Relaxed point defects in Al5PSi18C20N4 (Pm)

Each is one defect in a periodic cell, named by the atoms that it adds and removes. Nearby atoms may have rearranged, and its site needn't be the most stable one. Unless it was free, the lattice is the bulk crystal's, which may come from another functional.

One interstitial N atom (Al20C80N17P4Si72, charge +2, atomic moments summing to 0.7 μB), loosely relaxed in r2SCAN:
193
Lattice="10.667 -6.17 -0.0006 10.667 6.17 -0.0006 -0.0088 0 15.1339" pbc="T T T"
C 5.33 -3.071 1.816
C 10.663 -3.074 1.809
C 16.006 -3.057 1.789
C 10.664 3.095 1.814
C 10.651 -6.158 1.945
C 7.998 -4.617 1.881
C 13.335 -4.617 1.866
C 2.665 -1.527 1.878
C 8.002 -1.529 1.885
C 13.338 -1.528 1.878
C 18.669 -1.528 1.884
C 8.004 1.552 1.884
C 13.337 1.551 1.884
C 5.338 0.016 1.963
C 10.673 0.01 1.966
C 16.008 0.017 1.963
Si 1.738 0.014 2.443
Si 4.46 1.565 2.424
Si 9.77 -4.634 2.474
Si 7.124 -3.073 2.467
Si 12.456 -3.071 2.456
Si 4.447 -1.512 2.46
Si 9.78 -1.511 2.482
Si 15.116 -1.501 2.473
Si 7.106 0.013 2.494
Si 12.436 0.011 2.495
Si 17.769 0.012 2.496
Si 9.781 1.531 2.484
Si 15.113 1.535 2.481
Si 7.128 3.098 2.465
Si 12.455 3.093 2.465
Si 9.776 4.656 2.481
N 7.089 -3.071 4.247
N 12.432 -3.073 4.24
N 1.748 0.019 4.231
N 4.466 1.631 4.206
N 7.099 3.096 4.247
N 12.434 3.098 4.248
N 9.763 -4.597 4.255
N 9.776 -1.552 4.265
N 4.431 -1.521 4.278
N 15.119 -1.532 4.255
N 7.126 0.011 4.281
N 12.465 0.011 4.28
N 17.796 0.012 4.28
N 9.779 1.571 4.266
N 15.114 1.584 4.265
N 9.782 4.62 4.266
Al 3.539 0.091 4.677
Al 11.529 -4.602 4.953
Al 8.875 -3.074 4.975
Al 14.216 -3.037 4.954
Al 6.234 -1.528 4.972
Al 11.554 -1.525 4.975
Al 16.896 -1.528 4.975
Al 8.905 0.009 4.977
Al 14.238 0.02 4.97
Al 19.566 0.008 4.977
Al 11.557 1.548 4.976
Al 16.894 1.548 4.978
Al 6.232 1.555 4.967
Al 8.883 3.095 4.975
Al 14.208 3.093 4.973
Al 11.557 4.634 4.97
N 3.305 0.511 6.488
C 11.498 -4.588 6.926
C 8.886 -3.089 6.939
C 14.225 -3.007 6.928
C 6.275 -1.595 6.941
C 16.897 -1.552 6.939
C 11.555 -1.527 6.942
C 8.896 0.004 6.943
C 14.243 0.01 6.933
C 19.578 -0.004 6.941
C 6.211 1.527 6.946
C 16.906 1.528 6.943
C 11.563 1.551 6.943
C 14.248 3.034 6.943
C 8.888 3.09 6.939
C 11.584 4.632 6.949
C 3.792 -0.402 7.241
Si 8.013 -4.638 7.555
Si 13.188 -4.374 7.553
Si 16.005 -3.078 7.565
Si 10.634 -3.048 7.555
Si 8.05 -1.557 7.558
Si 13.325 -1.485 7.558
Si 0.005 0.005 7.567
Si 10.668 0.011 7.553
Si 16.016 -0.008 7.554
Si 8.02 1.549 7.553
Si 13.329 1.502 7.562
Si 16.03 3.047 7.574
Si 10.655 3.077 7.555
Si 8.007 4.633 7.552
Si 5.598 -0.059 7.674
Si 13.254 4.389 7.688
C 2.677 1.531 9.41
C 8.01 -4.633 9.464
C 5.341 -3.091 9.48
C 10.671 -3.081 9.463
C 8.011 -1.543 9.465
C 13.336 -1.535 9.461
C 0.012 -0.003 9.466
C 5.372 -0.009 9.518
C 10.673 0.004 9.459
C 16.008 -0.003 9.46
C 8.005 1.541 9.462
C 13.339 1.532 9.467
C 5.339 3.081 9.468
C 10.668 3.086 9.466
C 8.006 4.632 9.461
C 13.329 4.597 9.529
Si 11.55 -4.63 10.072
Si 8.891 -3.089 10.075
Si 14.229 -3.074 10.065
Si 6.25 -1.569 10.111
Si 11.557 -1.534 10.077
Si 16.899 -1.537 10.075
Si 3.572 -0.005 10.082
Si 8.905 0.002 10.082
Si 14.24 -0.004 10.085
Si 19.566 -0.001 10.08
Si 11.558 1.54 10.08
Si 16.903 1.529 10.082
Si 6.245 1.562 10.104
Si 8.885 3.089 10.071
Si 14.235 3.051 10.106
Si 11.533 4.624 10.108
C 11.565 -4.627 11.968
C 8.88 -3.082 11.965
C 14.21 -3.084 11.953
C 6.232 -1.542 11.995
C 11.559 -1.533 11.975
C 16.895 -1.537 11.974
C 3.575 0.005 11.976
C 8.909 0.004 11.984
C 14.243 0.003 11.985
C 19.578 0.002 11.984
C 6.231 1.545 11.99
C 11.56 1.543 11.978
C 16.896 1.54 11.982
C 8.88 3.088 11.963
C 14.216 3.08 11.982
C 11.557 4.633 11.993
Si 9.782 -4.606 12.585
Si 7.105 -3.089 12.59
Si 12.431 -3.077 12.571
Si 4.451 -1.557 12.592
Si 9.782 -1.554 12.588
Si 15.117 -1.553 12.581
Si 1.797 0.006 12.599
Si 7.139 0.004 12.606
Si 12.466 0.005 12.599
Si 17.802 0.001 12.601
Si 4.45 1.566 12.586
Si 9.782 1.563 12.589
Si 15.121 1.555 12.599
Si 7.105 3.094 12.582
Si 12.431 3.084 12.586
Si 9.776 4.613 12.594
C 9.769 -4.508 14.482
C 7.027 -3.079 14.519
C 12.359 -3.075 14.503
C 4.435 -1.644 14.489
C 9.769 -1.644 14.487
C 15.102 -1.643 14.478
C 1.885 0.009 14.459
C 7.22 0.007 14.467
C 12.552 0.009 14.462
C 17.888 0.007 14.463
C 4.437 1.664 14.483
C 9.769 1.66 14.489
C 15.104 1.66 14.494
C 7.031 3.094 14.51
C 12.359 3.091 14.516
C 9.767 4.521 14.489
Si 7.999 -4.621 15.11
Si 13.33 -4.613 15.094
P 10.631 -3.076 15.079
P 15.97 -3.069 15.069
Si 2.664 -1.536 15.103
Si 8.002 -1.535 15.113
Si 13.333 -1.533 15.104
Si 18.667 -1.534 15.112
Al 0.016 0.008 15.102
Al 5.361 0.009 15.11
Al 10.693 0.008 15.117
Al 16.029 0.008 15.116
Si 13.333 1.549 15.112
Si 8.001 1.551 15.111
P 10.63 3.091 15.085
P 15.966 3.093 15.083

One interstitial N atom (Al20C80N17P4Si72, charge -2, atomic moments summing to 0.7 μB), loosely relaxed in r2SCAN:
193
Lattice="10.667 -6.17 -0.0006 10.667 6.17 -0.0006 -0.0088 0 15.1339" pbc="T T T"
Al 5.363 0.018 0.012
Al 16.024 -0.015 0.008
C 5.48 3.08 1.688
C 10.66 -3.079 1.831
C 13.24 -1.408 1.788
C 2.621 1.474 1.819
C 10.664 3.093 1.815
C 15.99 3.078 1.814
C 2.667 -1.534 1.888
C 7.996 -1.54 1.881
C 8.017 1.538 1.876
C 18.658 1.532 1.883
C 13.328 1.569 1.879
C 8.024 4.64 1.877
C 0.004 0.003 1.974
C 5.336 0.011 1.988
C 10.647 0.02 1.965
C 15.978 -0.043 1.98
Si 7.147 3.089 2.442
Si 9.776 -4.639 2.488
Si 7.117 -3.089 2.465
Si 15.024 -1.661 2.494
Si 4.449 -1.514 2.493
Si 9.777 -1.52 2.487
Si 1.765 0.001 2.513
Si 7.097 0.003 2.503
Si 12.41 0.037 2.481
Si 17.74 -0.014 2.496
Si 9.771 1.528 2.487
Si 15.108 1.491 2.484
Si 12.46 3.098 2.47
Si 9.781 4.659 2.487
Si 12.533 -3.031 2.561
Si 4.459 1.598 2.584
N 14.227 -3.155 3.067
N 7.087 -3.091 4.243
N 7.097 3.077 4.236
N 12.421 3.089 4.249
N 9.735 -4.63 4.269
N 4.436 -1.607 4.27
N 9.742 -1.541 4.267
N 15.143 -1.479 4.343
N 1.789 -0.001 4.298
N 7.16 -0.016 4.283
N 12.439 0.012 4.278
N 17.795 -0.007 4.281
N 9.773 1.572 4.27
N 15.097 1.561 4.266
N 9.774 4.607 4.27
N 12.219 -3.077 4.358
N 4.553 1.358 4.411
Al 14.183 -3.155 4.919
Al 11.504 -4.635 5.007
Al 8.874 -3.084 4.974
Al 6.218 -1.54 4.97
Al 11.508 -1.524 5.008
Al 16.882 -1.544 4.981
Al 3.576 -0.058 5.022
Al 8.902 0.004 4.982
Al 14.221 -0.002 4.985
Al 19.55 -0.007 4.978
Al 6.261 1.505 5.018
Al 11.55 1.545 4.98
Al 16.878 1.528 4.968
Al 8.869 3.088 4.981
Al 14.206 3.066 4.981
Al 11.552 4.632 4.985
C 8.884 -3.085 6.943
C 14.212 -3.098 6.93
C 6.223 -1.544 6.939
C 16.895 -1.548 6.949
C 8.896 0.004 6.948
C 19.558 -0.004 6.944
C 11.554 1.545 6.945
C 16.888 1.542 6.936
C 8.885 3.085 6.947
C 14.214 3.081 6.948
C 11.554 4.625 6.948
C 11.544 -4.639 6.967
C 11.546 -1.532 6.967
C 3.551 -0.02 6.978
C 14.218 0.003 6.951
C 6.24 1.541 6.975
Si 5.33 -3.087 7.544
Si 13.333 -1.551 7.537
Si 8 -1.539 7.547
Si 15.998 -0.005 7.54
Si 2.662 1.535 7.548
Si 18.665 1.539 7.544
Si 5.324 3.08 7.538
Si 10.665 3.086 7.546
Si 10.664 -3.085 7.552
Si 5.334 -0.002 7.554
Si 10.668 0.003 7.56
Si 8.005 1.541 7.564
Si 13.332 1.537 7.552
Si 7.997 4.628 7.552
Si 13.33 4.622 7.564
Si 10.664 6.166 7.559
C 8.001 -4.631 9.462
C 5.332 -3.085 9.464
C 10.663 -3.084 9.468
C 2.664 -1.545 9.473
C 8.002 -1.536 9.464
C 13.334 -1.541 9.456
C 5.339 -0.002 9.463
C 10.67 0.007 9.466
C 16.004 0.001 9.452
C 2.665 1.537 9.465
C 8.008 1.541 9.471
C 13.333 1.54 9.464
C 5.33 3.085 9.459
C 10.667 3.088 9.457
C 8.003 4.631 9.463
C 10.667 6.166 9.467
Si 11.556 -4.63 10.069
Si 8.883 -3.084 10.066
Si 14.216 -3.086 10.059
Si 6.224 -1.54 10.071
Si 11.558 -1.538 10.065
Si 16.889 -1.54 10.062
Si 3.564 -0.001 10.072
Si 8.9 0.004 10.08
Si 14.232 -0.002 10.065
Si 19.563 -0.001 10.076
Si 6.224 1.543 10.065
Si 11.556 1.548 10.066
Si 16.889 1.539 10.067
Si 8.891 3.088 10.061
Si 14.216 3.083 10.068
Si 11.556 4.628 10.071
C 8.888 3.091 11.949
C 11.556 -4.628 11.972
C 8.876 -3.082 11.965
C 14.208 -3.083 11.952
C 6.226 -1.538 11.977
C 11.557 -1.533 11.967
C 16.893 -1.536 11.963
C 3.577 0.002 11.977
C 8.908 0.003 11.987
C 14.243 0.002 11.969
C 19.573 0.005 11.985
C 6.229 1.542 11.965
C 16.891 1.541 11.974
C 11.557 1.551 11.962
C 14.214 3.087 11.966
C 11.559 4.634 11.972
Si 9.782 -4.607 12.594
Si 7.097 -3.084 12.58
Si 12.429 -3.079 12.575
Si 4.448 -1.553 12.593
Si 9.784 -1.556 12.593
Si 15.114 -1.559 12.582
Si 1.801 0.004 12.591
Si 7.13 0.005 12.601
Si 12.464 0.014 12.576
Si 17.795 0 12.599
Si 4.45 1.564 12.581
Si 9.785 1.566 12.582
Si 15.114 1.557 12.589
Si 7.112 3.089 12.556
Si 12.432 3.091 12.575
Si 9.784 4.616 12.585
C 1.888 0.005 14.446
C 12.544 0.028 14.418
C 9.77 -4.512 14.494
C 7.026 -3.084 14.511
C 12.359 -3.074 14.497
C 15.103 -1.654 14.467
C 4.438 -1.647 14.493
C 9.77 -1.649 14.491
C 7.217 0.004 14.463
C 17.881 0.002 14.461
C 4.446 1.659 14.465
C 9.776 1.66 14.48
C 15.103 1.653 14.488
C 7.059 3.09 14.457
C 12.362 3.097 14.508
C 9.778 4.527 14.484
Si 7.997 -4.628 15.118
Si 13.342 -4.613 15.098
P 10.638 -3.08 15.111
Si 2.666 -1.528 15.117
Si 7.999 -1.538 15.117
Si 13.316 -1.512 15.092
Al 0.036 0.01 15.128
Al 10.698 0.007 15.12
Si 8.005 1.55 15.104
Si 13.328 1.549 15.107
P 5.339 3.086 15.059
P 10.635 3.093 15.085
P 15.963 3.085 15.091
Si 8.006 4.63 15.104

One interstitial C atom (Al20C81N16P4Si72, charge +2), loosely relaxed in r2SCAN:
193
Lattice="10.667 -6.17 -0.0006 10.667 6.17 -0.0006 -0.0088 0 15.1339" pbc="T T T"
C 5.331 -3.084 1.82
C 10.644 -3.088 1.795
C 5.333 3.085 1.81
C 10.664 3.081 1.822
C 2.669 -1.544 1.892
C 7.999 -1.542 1.889
C 13.336 -1.543 1.876
C 16.017 0.018 1.95
C 2.666 1.536 1.88
C 8.003 1.536 1.893
C 13.337 1.536 1.889
C 18.67 1.538 1.891
C 8.003 4.628 1.892
C 0.004 -0.003 1.974
C 5.34 -0.005 1.968
C 10.672 -0.005 1.973
Si 12.421 -3.089 2.408
Si 15.129 -1.498 2.43
Si 9.775 -4.653 2.487
Si 7.123 -3.088 2.476
Si 4.446 -1.526 2.488
Si 9.771 -1.524 2.484
Si 1.765 -0.007 2.499
Si 7.102 -0.004 2.503
Si 12.434 -0.002 2.497
Si 17.773 0 2.501
Si 4.45 1.51 2.457
Si 9.78 1.518 2.491
Si 15.115 1.528 2.482
Si 7.128 3.082 2.471
Si 12.456 3.08 2.475
Si 9.78 4.643 2.491
N 12.366 -3.09 4.185
N 15.138 -1.522 4.216
N 9.773 -4.613 4.272
N 7.097 -3.09 4.255
N 4.445 -1.559 4.272
N 9.764 -1.565 4.266
N 1.795 -0.004 4.287
N 7.119 -0.002 4.288
N 12.464 -0.011 4.288
N 17.793 -0.006 4.288
N 4.436 1.567 4.265
N 9.777 1.555 4.275
N 15.116 1.564 4.265
N 7.096 3.08 4.254
N 12.432 3.079 4.255
N 9.777 4.603 4.274
Al 14.168 -3.039 4.643
Al 11.547 -4.643 4.97
Al 8.876 -3.09 4.988
Al 6.225 -1.55 4.985
Al 11.533 -1.536 4.968
Al 16.901 -1.547 4.975
Al 3.561 -0.013 4.975
Al 8.894 -0.004 4.981
Al 14.236 0.019 4.966
Al 19.566 -0.006 4.979
Al 6.231 1.54 4.977
Al 11.555 1.538 4.985
Al 16.893 1.539 4.984
Al 8.885 3.079 4.988
Al 14.216 3.084 4.979
Al 11.555 4.62 4.983
C 13.918 -2.621 6.522
C 6.237 -1.565 6.95
C 11.491 -1.515 6.946
C 3.583 -0.063 6.944
C 8.89 -0.01 6.943
C 19.563 -0.003 6.942
C 14.24 0.062 6.941
C 6.269 1.495 6.948
C 16.895 1.526 6.949
C 14.232 3.08 6.943
C 11.562 4.621 6.95
C 11.577 -4.63 6.951
C 8.897 -3.098 6.953
C 16.888 -1.562 6.956
C 11.554 1.546 6.952
C 8.888 3.079 6.954
C 14.477 -3.5 7.249
Si 10.661 -3.089 7.578
Si 8.01 -1.555 7.562
Si 13.175 -1.271 7.612
Si 5.363 -0.042 7.578
Si 10.628 0.028 7.568
Si 16.013 0 7.58
Si 8.043 1.516 7.565
Si 18.671 1.533 7.56
Si 13.324 1.586 7.569
Si 10.665 3.086 7.563
Si 16.011 3.069 7.561
Si 8.025 4.632 7.563
Si 13.33 4.58 7.566
Si 10.656 6.151 7.56
Si 2.583 1.285 7.678
Si 5.605 3.031 7.689
C 10.672 -3.093 9.48
C 8.006 -1.547 9.471
C 13.333 -1.537 9.452
C 0.005 -0.006 9.467
C 5.342 -0.01 9.479
C 10.67 -0.002 9.471
C 16.008 -0.01 9.478
C 2.66 1.506 9.518
C 8.008 1.529 9.474
C 13.335 1.536 9.473
C 18.671 1.532 9.469
C 5.368 3.077 9.53
C 10.668 3.081 9.474
C 16.002 3.076 9.473
C 8.007 4.627 9.472
C 13.337 4.619 9.472
Si 11.533 -4.64 10.11
Si 8.881 -3.093 10.079
Si 14.222 -3.092 10.077
Si 6.233 -1.557 10.088
Si 11.542 -1.544 10.094
Si 16.913 -1.525 10.115
Si 3.58 -0.036 10.118
Si 8.9 -0.011 10.094
Si 14.242 0.01 10.098
Si 19.567 -0.003 10.087
Si 6.247 1.508 10.118
Si 11.555 1.54 10.089
Si 16.897 1.538 10.086
Si 8.889 3.079 10.081
Si 14.224 3.077 10.084
Si 11.557 4.621 10.087
C 11.555 -4.638 11.996
C 8.877 -3.092 11.972
C 14.21 -3.087 11.961
C 6.227 -1.547 11.989
C 11.559 -1.542 11.985
C 16.897 -1.541 12
C 3.576 -0.011 12.006
C 8.907 -0.005 11.995
C 14.24 -0.004 11.992
C 19.575 -0.007 11.99
C 6.23 1.529 12.002
C 11.558 1.536 11.986
C 16.893 1.533 11.986
C 8.878 3.08 11.973
C 14.211 3.08 11.974
C 11.559 4.625 11.986
Si 9.774 -4.618 12.599
Si 7.099 -3.092 12.589
Si 12.428 -3.089 12.584
Si 4.451 -1.57 12.604
Si 9.777 -1.563 12.594
Si 15.116 -1.56 12.595
Si 1.795 -0.009 12.612
Si 7.136 -0.012 12.616
Si 12.463 0 12.606
Si 17.805 0 12.613
Si 4.449 1.552 12.596
Si 9.781 1.554 12.598
Si 15.116 1.557 12.596
Si 7.104 3.08 12.593
Si 12.431 3.08 12.588
Si 9.781 4.606 12.597
C 9.763 -4.524 14.492
C 7.025 -3.09 14.522
C 12.356 -3.089 14.515
C 4.434 -1.659 14.5
C 9.764 -1.655 14.49
C 15.101 -1.656 14.491
C 1.883 -0.007 14.472
C 7.218 -0.005 14.475
C 12.549 -0.002 14.467
C 17.889 -0.004 14.472
C 9.768 1.649 14.498
C 4.433 1.65 14.491
C 15.1 1.652 14.493
C 7.028 3.08 14.522
C 12.359 3.08 14.522
C 9.768 4.512 14.497
Si 7.997 -4.631 15.12
P 10.619 -3.089 15.076
P 15.967 -3.089 15.081
Si 7.996 -1.547 15.118
Si 13.329 -1.544 15.103
Al 0.022 -0.004 15.124
Al 5.358 -0.006 15.118
Al 10.689 -0.004 15.122
Al 16.029 0.004 15.108
Si 2.662 1.536 15.106
Si 8 1.537 15.12
Si 13.331 1.539 15.116
P 10.631 3.081 15.092
P 15.965 3.081 15.092
Si 8 4.624 15.119
Si 13.331 4.622 15.119

One interstitial C atom (Al20C81N16P4Si72, charge +4), loosely relaxed in r2SCAN:
193
Lattice="10.667 -6.17 -0.0006 10.667 6.17 -0.0006 -0.0088 0 15.1339" pbc="T T T"
C 10.655 -3.085 1.794
C 15.995 -3.086 1.809
C 10.661 3.085 1.809
C 15.994 3.085 1.814
C 2.668 -1.543 1.882
C 7.997 -1.54 1.881
C 13.337 -1.534 1.864
C 18.667 -1.54 1.879
C 2.671 1.533 1.865
C 8 1.539 1.88
C 13.334 1.542 1.882
C 18.664 1.539 1.881
C 0.003 0 1.967
C 5.338 -0.003 1.966
C 10.67 -0.001 1.967
C 16.005 0.002 1.966
Si 12.455 -3.086 2.391
Si 9.771 -4.648 2.459
Si 7.118 -3.086 2.46
Si 4.444 -1.526 2.477
Si 9.771 -1.523 2.459
Si 15.113 -1.518 2.457
Si 1.769 -0.006 2.472
Si 7.1 0 2.489
Si 12.436 0.004 2.472
Si 17.767 -0.001 2.488
Si 4.446 1.517 2.458
Si 9.775 1.524 2.472
Si 15.111 1.525 2.476
Si 7.123 3.084 2.455
Si 12.453 3.084 2.459
Si 9.775 4.645 2.472
N 7.093 -3.086 4.245
N 12.426 -3.086 4.17
N 7.092 3.084 4.243
N 12.428 3.084 4.246
N 9.771 -4.606 4.265
N 4.441 -1.563 4.265
N 9.77 -1.566 4.265
N 15.105 -1.557 4.264
N 1.795 0 4.282
N 7.125 -0.001 4.281
N 12.462 -0.001 4.281
N 17.792 -0.001 4.281
N 4.438 1.556 4.265
N 9.774 1.56 4.263
N 15.108 1.561 4.264
N 9.774 4.609 4.263
Al 11.552 -4.63 4.85
Al 14.209 -3.086 4.852
Al 11.552 -1.542 4.851
Al 8.86 -3.086 4.961
Al 6.219 -1.544 4.966
Al 16.893 -1.541 4.951
Al 3.572 -0.015 4.957
Al 8.894 0.005 4.952
Al 14.239 0.014 4.957
Al 19.561 -0.007 4.952
Al 6.226 1.539 4.952
Al 11.551 1.547 4.95
Al 16.886 1.542 4.966
Al 8.876 3.084 4.96
Al 14.213 3.084 4.969
Al 11.551 4.622 4.95
C 12.453 -3.086 6.798
C 11.701 -4.372 6.893
C 8.836 -3.086 6.936
C 13.936 -3.087 6.9
C 11.701 -1.803 6.893
C 6.223 -1.546 6.935
C 16.867 -1.54 6.928
C 3.583 -0.045 6.932
C 8.9 -0.021 6.928
C 14.25 0.043 6.931
C 19.567 0.019 6.928
C 6.2 1.538 6.928
C 11.571 1.53 6.927
C 16.889 1.544 6.934
C 8.883 3.084 6.932
C 14.22 3.084 6.938
C 11.571 4.639 6.927
Si 5.333 -3.086 7.556
Si 7.969 -1.54 7.567
Si 5.352 -0.029 7.566
Si 16.019 0.027 7.565
Si 10.594 0.133 7.609
Si 18.636 1.538 7.567
Si 8.003 1.55 7.555
Si 13.348 1.569 7.567
Si 5.474 3.084 7.607
Si 10.65 3.084 7.556
Si 8.003 4.617 7.556
Si 13.348 4.599 7.567
Si 10.595 6.037 7.608
Si 10.476 -3.087 7.669
Si 13.428 -1.372 7.671
Si 2.76 1.369 7.672
C 5.331 -3.087 9.463
C 10.648 -3.086 9.498
C 15.986 -3.086 9.455
C 2.67 -1.543 9.466
C 7.995 -1.543 9.465
C 13.34 -1.525 9.497
C 18.664 -1.538 9.453
C 0.007 0.007 9.452
C 5.334 -0.007 9.462
C 10.674 -0.01 9.452
C 16 0.004 9.462
C 2.673 1.522 9.498
C 7.997 1.535 9.454
C 13.337 1.54 9.465
C 18.662 1.54 9.465
C 10.666 3.083 9.456
Si 11.551 -4.637 10.103
Si 8.848 -3.086 10.109
Si 14.222 -3.086 10.095
Si 6.217 -1.55 10.088
Si 11.551 -1.535 10.103
Si 16.891 -1.522 10.085
Si 3.579 -0.031 10.12
Si 8.877 -0.007 10.09
Si 14.246 0.029 10.12
Si 19.544 0.005 10.089
Si 6.224 1.52 10.086
Si 16.884 1.547 10.087
Si 11.57 1.553 10.087
Si 8.881 3.084 10.074
Si 14.225 3.084 10.082
Si 11.569 4.615 10.087
C 11.553 -4.634 11.977
C 8.867 -3.086 11.978
C 14.208 -3.086 11.963
C 6.22 -1.541 11.98
C 11.553 -1.539 11.977
C 16.888 -1.543 11.971
C 3.573 -0.007 11.998
C 8.905 0 11.979
C 14.24 0.004 11.998
C 19.572 -0.002 11.979
C 6.221 1.541 11.972
C 11.553 1.538 11.973
C 16.887 1.539 11.98
C 8.873 3.084 11.958
C 14.208 3.084 11.967
C 11.552 4.63 11.973
Si 9.771 -4.614 12.594
Si 7.087 -3.086 12.592
Si 12.427 -3.086 12.582
Si 4.447 -1.565 12.602
Si 9.771 -1.557 12.594
Si 15.114 -1.556 12.593
Si 1.795 -0.007 12.605
Si 7.126 -0.003 12.601
Si 12.462 0.005 12.604
Si 17.793 0.001 12.6
Si 4.448 1.554 12.594
Si 9.775 1.56 12.589
Si 15.114 1.564 12.602
Si 7.096 3.084 12.579
Si 12.43 3.084 12.581
Si 9.775 4.608 12.589
C 9.762 -4.52 14.485
C 7.02 -3.086 14.517
C 12.355 -3.086 14.505
C 4.432 -1.655 14.494
C 9.762 -1.651 14.485
C 15.101 -1.654 14.483
C 1.878 -0.004 14.46
C 7.214 0.001 14.46
C 12.545 0.002 14.46
C 17.882 -0.002 14.459
C 4.434 1.652 14.484
C 9.764 1.652 14.485
C 15.099 1.653 14.494
C 7.022 3.084 14.509
C 12.355 3.084 14.51
C 9.764 4.516 14.485
P 10.622 -3.086 15.068
P 15.962 -3.086 15.077
Si 2.662 -1.545 15.107
Si 7.992 -1.542 15.106
Si 13.331 -1.538 15.093
Al 0.019 -0.002 15.113
Al 5.356 -0.002 15.114
Al 10.686 0.001 15.113
Al 16.023 0.001 15.114
Si 2.664 1.537 15.093
Si 7.995 1.543 15.105
Si 13.328 1.544 15.106
Si 18.659 1.541 15.106
P 10.627 3.084 15.079
P 15.961 3.084 15.088
Si 7.995 4.626 15.106
